Relaxed structures from a DFT study of EtOH adsorbed on α-cristobalite SiO2(101) with 4.9 Si-CH3 per nm²

They can include metastable forms and reference structures, such as a clean host or a free molecule. Learned potentials proposed many of the starting structures, and made any amorphous part.

A slab (C10H38O57Si32), relaxed in r2SCAN+rVV10 with the first 40 atoms held:
137
Lattice="12.8567 0 0 -2.0524 12.6918 0 0 0 30" pbc="T T F"
H 7.08 2.814 5
H 3.353 5.987 5
H -0.375 9.16 5
H 8.755 12.333 5
H 1.73 0.184 5.474
H 10.859 3.357 5.474
H 7.132 6.53 5.474
H 3.405 9.703 5.474
O 5.86 1.102 6.332
O 2.133 4.275 6.332
O 11.262 7.448 6.332
O 7.535 10.621 6.332
Si 6.589 2.542 6.355
Si 2.862 5.715 6.355
Si -0.866 8.888 6.355
Si 8.264 12.061 6.355
Si 2.254 0.294 6.843
O 9.267 0.518 6.773
Si 11.383 3.467 6.843
O 5.539 3.691 6.773
Si 7.656 6.64 6.843
O 1.812 6.864 6.773
Si 3.929 9.813 6.843
O 10.941 10.037 6.773
O 0 2.816 6.898
O 9.129 5.989 6.898
O 5.402 9.162 6.898
O 1.675 12.335 6.898
Si 5.232 0.017 7.345
O 2.383 1.84 7.29
Si 1.505 3.19 7.345
O 11.512 5.013 7.29
Si 10.634 6.363 7.345
O 7.785 8.186 7.29
Si 6.907 9.536 7.345
O 4.058 11.358 7.29
O 7.806 2.577 7.414
O 4.078 5.75 7.414
O 0.351 8.923 7.414
O 9.48 12.096 7.414
Si 9.103 1.719 7.845
Si 5.375 4.893 7.84
Si 1.649 8.066 7.841
Si 10.778 11.239 7.84
O 10.408 2.672 7.866
O 6.68 5.845 7.865
O 2.954 9.019 7.865
O -0.774 12.191 7.864
O 5.27 0.638 8.837
O 1.554 3.818 8.837
O 10.665 6.976 8.843
O 6.959 10.15 8.84
O 8.902 1.125 9.334
O 5.163 4.291 9.319
O 1.44 7.471 9.323
O 10.561 10.639 9.318
Si 4.754 0.369 10.34
O 0.267 2.098 10.314
Si 1.014 3.529 10.329
Si 10.14 6.709 10.347
Si 6.433 9.881 10.34
O 9.396 5.275 10.378
O 5.683 8.455 10.378
O 1.976 11.623 10.391
O 5.388 11.045 10.742
Si 9.552 1.271 10.804
O 3.713 1.521 10.773
O 7.273 3.759 10.824
Si 5.812 4.444 10.788
O -0.025 4.683 10.771
O 3.56 6.942 10.816
Si 2.093 7.615 10.792
O 9.106 7.868 10.785
O -0.162 10.115 10.787
Si -1.631 10.786 10.781
O 11.017 0.601 10.861
O 5.974 5.994 11.219
O 2.241 9.163 11.242
O -1.473 12.34 11.209
Si 12.527 0.988 11.338
O 9.675 2.815 11.263
O 5.993 0.434 11.384
O 2.219 3.55 11.412
Si 8.756 4.156 11.362
O 11.366 6.74 11.405
Si 5.047 7.324 11.351
O 7.648 9.935 11.409
Si 1.314 10.495 11.352
O 4.837 3.702 11.837
O 1.128 6.85 11.834
O 10.272 10.027 11.831
Si 5.215 12.229 11.837
O 8.608 0.471 11.86
Si 3.545 2.721 11.857
Si -0.18 5.889 11.851
Si 8.958 9.077 11.869
C 12.528 1.61 13.071
C 8.662 4.738 13.109
C 4.964 7.874 13.11
C 1.185 11.06 13.104
H 11.689 2.294 13.215
H 7.85 5.46 13.211
H 4.118 8.55 13.247
H 0.333 11.736 13.206
H 7.868 12.19 13.177
H 0.584 2.153 13.316
H 9.581 5.222 13.443
H 5.865 8.396 13.434
H 4.147 10.828 13.532
H 2.074 11.589 13.451
C 4.96 11.554 13.529
C 3.394 2.086 13.579
C -0.358 5.27 13.576
C 8.78 8.466 13.593
H 2.619 1.328 13.682
H 11.689 4.55 13.68
H 7.971 7.745 13.705
H 12.41 0.776 13.764
H 8.453 3.901 13.779
H 4.813 7.013 13.766
H 1.015 10.207 13.765
H 4.344 1.639 13.882
H 0.567 4.782 13.891
H 9.708 7.985 13.91
H 5.863 11.049 13.882
O 8.315 11.917 13.989
H 4.71 12.345 14.238
H 3.174 2.9 14.273
H -0.548 6.1 14.26
H 8.591 9.317 14.252
H 10.174 1.166 14.709
C 9.998 0.13 15.024
H 8.93 0.035 15.255
H 9.836 12.609 16.033
C 8.772 12.495 16.245
H 8.597 11.463 16.556
H 10.563 0.463 17.073

A slab (C10H38O57Si32), relaxed in r2SCAN+rVV10 with the first 40 atoms held:
137
Lattice="12.8567 0 0 -2.0524 12.6918 0 0 0 30" pbc="T T F"
H 7.08 2.814 5
H 3.353 5.987 5
H -0.375 9.16 5
H 8.755 12.333 5
H 1.73 0.184 5.474
H 10.859 3.357 5.474
H 7.132 6.53 5.474
H 3.405 9.703 5.474
O 5.86 1.102 6.332
O 2.133 4.275 6.332
O 11.262 7.448 6.332
O 7.535 10.621 6.332
Si 6.589 2.542 6.355
Si 2.862 5.715 6.355
Si -0.866 8.888 6.355
Si 8.264 12.061 6.355
Si 2.254 0.294 6.843
O 9.267 0.518 6.773
Si 11.383 3.467 6.843
O 5.539 3.691 6.773
Si 7.656 6.64 6.843
O 1.812 6.864 6.773
Si 3.929 9.813 6.843
O 10.941 10.037 6.773
O 0 2.816 6.898
O 9.129 5.989 6.898
O 5.402 9.162 6.898
O 1.675 12.335 6.898
Si 5.232 0.017 7.345
O 2.383 1.84 7.29
Si 1.505 3.19 7.345
O 11.512 5.013 7.29
Si 10.634 6.363 7.345
O 7.785 8.186 7.29
Si 6.907 9.536 7.345
O 4.058 11.358 7.29
O 7.806 2.577 7.414
O 4.078 5.75 7.414
O 0.351 8.923 7.414
O 9.48 12.096 7.414
Si 9.103 1.719 7.84
Si 5.375 4.893 7.841
Si 1.648 8.065 7.839
Si 10.778 11.24 7.844
O 10.408 2.673 7.865
O 6.681 5.845 7.865
O 2.953 9.018 7.865
O -0.772 12.19 7.865
O 5.274 0.621 8.847
O 1.543 3.823 8.837
O 10.691 6.97 8.841
O 6.947 10.149 8.844
O 8.892 1.109 9.315
O 5.157 4.293 9.319
O 1.43 7.462 9.316
O 10.57 10.666 9.338
Si 4.74 0.342 10.345
O 0.289 2.069 10.295
Si 1.012 3.514 10.329
Si 10.146 6.691 10.332
Si 6.406 9.869 10.339
O 9.376 5.276 10.358
O 5.658 8.44 10.352
O 1.928 11.608 10.363
O 9.118 7.87 10.727
O 11.003 0.589 10.826
Si 9.537 1.266 10.785
O 3.706 1.505 10.772
O 7.268 3.753 10.816
Si 5.806 4.437 10.79
O -0.042 4.647 10.8
O 3.545 6.927 10.815
Si 2.079 7.601 10.786
Si -1.66 10.803 10.819
O 5.377 11.031 10.775
O -0.199 10.119 10.866
O 9.691 2.82 11.203
O 5.962 5.987 11.229
O 2.217 9.15 11.232
Si 12.489 1.012 11.34
Si 8.756 4.142 11.34
Si 5.033 7.318 11.343
O -1.524 12.341 11.309
O 5.946 0.368 11.425
O 2.22 3.542 11.406
O 11.35 6.716 11.413
O 7.617 9.889 11.417
Si 1.307 10.49 11.361
O 8.566 0.518 11.83
O 4.836 3.685 11.835
O 1.115 6.832 11.823
Si 8.928 9.028 11.843
O 10.205 10.041 11.849
Si 3.541 2.706 11.854
Si -0.19 5.87 11.863
Si 5.222 12.228 11.866
H 11.764 2.643 12.947
C 12.386 1.75 13.022
C 8.681 4.687 13.101
C 4.948 7.899 13.092
C 1.262 11.068 13.111
H 4.112 8.593 13.205
H 0.494 11.836 13.22
H 7.81 5.326 13.256
H 9.213 11.426 13.252
H 0.498 2.051 13.421
H 9.563 5.248 13.409
H 5.854 8.413 13.414
H 2.21 11.494 13.439
C 8.747 8.337 13.538
C 3.374 2.082 13.578
C -0.35 5.313 13.611
H 7.966 7.577 13.575
C 5.09 11.608 13.592
H 11.901 1.067 13.722
H 2.562 1.363 13.685
H 4.333 10.834 13.709
H 8.581 3.818 13.756
H 11.649 4.665 13.787
H 4.775 7.055 13.764
H 1.007 10.241 13.777
H 4.301 1.588 13.88
H 0.549 4.769 13.911
H 9.682 7.868 13.853
H 6.054 11.194 13.901
H 8.499 9.128 14.248
O 9.125 11.598 14.198
H 3.194 2.908 14.269
H -0.444 6.186 14.262
H -1.688 11.948 14.344
H 4.853 12.427 14.275
H 10.672 10.276 14.626
C 10.389 11.322 14.798
C 10.274 11.611 16.274
H 10.005 12.656 16.438
H 9.503 10.986 16.727
H -1.635 11.414 16.777

A slab (C10H38O57Si32), relaxed in r2SCAN+rVV10 with the first 40 atoms held:
137
Lattice="12.8567 0 0 -2.0524 12.6918 0 0 0 30" pbc="T T F"
H 7.08 2.814 5
H 3.353 5.987 5
H -0.375 9.16 5
H 8.755 12.333 5
H 1.73 0.184 5.474
H 10.859 3.357 5.474
H 7.132 6.53 5.474
H 3.405 9.703 5.474
O 5.86 1.102 6.332
O 2.133 4.275 6.332
O 11.262 7.448 6.332
O 7.535 10.621 6.332
Si 6.589 2.542 6.355
Si 2.862 5.715 6.355
Si -0.866 8.888 6.355
Si 8.264 12.061 6.355
Si 2.254 0.294 6.843
O 9.267 0.518 6.773
Si 11.383 3.467 6.843
O 5.539 3.691 6.773
Si 7.656 6.64 6.843
O 1.812 6.864 6.773
Si 3.929 9.813 6.843
O 10.941 10.037 6.773
O 0 2.816 6.898
O 9.129 5.989 6.898
O 5.402 9.162 6.898
O 1.675 12.335 6.898
Si 5.232 0.017 7.345
O 2.383 1.84 7.29
Si 1.505 3.19 7.345
O 11.512 5.013 7.29
Si 10.634 6.363 7.345
O 7.785 8.186 7.29
Si 6.907 9.536 7.345
O 4.058 11.358 7.29
O 7.806 2.577 7.414
O 4.078 5.75 7.414
O 0.351 8.923 7.414
O 9.48 12.096 7.414
Si 9.104 1.719 7.845
Si 5.375 4.893 7.84
Si 1.648 8.066 7.841
Si 10.778 11.239 7.84
O 10.408 2.672 7.866
O 6.68 5.845 7.865
O 2.954 9.019 7.865
O -0.773 12.19 7.864
O 5.271 0.635 8.839
O 1.555 3.821 8.836
O 10.662 6.977 8.844
O 6.961 10.15 8.839
O 8.903 1.127 9.335
O 5.163 4.288 9.318
O 1.437 7.47 9.322
O 10.561 10.639 9.318
Si 4.752 0.36 10.339
O 0.279 2.086 10.302
Si 1.017 3.521 10.328
Si 10.14 6.701 10.347
Si 6.43 9.871 10.335
O 9.401 5.264 10.37
O 5.68 8.444 10.364
O 1.973 11.614 10.384
O 5.381 11.032 10.737
Si 9.554 1.267 10.806
O 3.712 1.512 10.776
O 7.274 3.756 10.823
Si 5.812 4.439 10.787
O -0.027 4.667 10.779
O 3.558 6.936 10.811
Si 2.09 7.608 10.791
O 9.104 7.854 10.796
O -0.165 10.108 10.79
Si -1.634 10.783 10.782
O 11.022 0.603 10.856
O 5.972 5.989 11.22
O 2.237 9.156 11.244
O -1.474 12.333 11.217
Si 12.531 0.987 11.336
O 9.67 2.809 11.276
Si 5.045 7.319 11.344
Si 1.312 10.489 11.35
O 5.988 0.419 11.388
O 2.222 3.544 11.411
Si 8.756 4.154 11.361
O 11.367 6.731 11.404
O 7.639 9.919 11.409
O 4.839 3.694 11.836
O 1.128 6.839 11.832
O 10.267 10.021 11.829
Si 5.215 12.217 11.83
O 8.605 0.461 11.854
Si 3.546 2.714 11.857
Si -0.18 5.879 11.853
Si 8.954 9.071 11.872
C 12.532 1.636 13.056
H 11.74 2.383 13.149
C 8.658 4.76 13.1
C 4.962 7.878 13.1
C 1.189 11.061 13.101
H 7.854 5.494 13.182
H 4.133 8.576 13.227
H 0.327 11.724 13.207
H 0.617 2.118 13.318
H 9.58 5.24 13.432
H 5.874 8.376 13.428
H 2.071 11.606 13.437
H 7.736 12.354 13.362
C 4.982 11.541 13.526
C 3.402 2.083 13.581
C -0.358 5.274 13.583
C 8.779 8.48 13.603
H 4.132 10.86 13.558
H 2.635 1.316 13.688
H 11.672 4.574 13.7
H 7.97 7.76 13.729
H 12.32 0.833 13.763
H 8.435 3.938 13.784
H 4.784 7.023 13.757
H 1.037 10.21 13.769
H 5.868 10.98 13.835
H 4.357 1.647 13.884
H 0.558 4.766 13.894
H 9.707 8.002 13.925
O 8.307 12.054 14.083
H 3.173 2.896 14.274
H -0.523 6.114 14.261
H 8.594 9.339 14.252
H 4.808 12.334 14.256
H 8.635 1.445 14.443
H 10.254 1.975 14.909
C 9.419 1.335 15.196
C 7.803 12.579 15.305
H 6.967 11.965 15.668
H 8.615 12.477 16.029
H 9.024 1.691 16.151
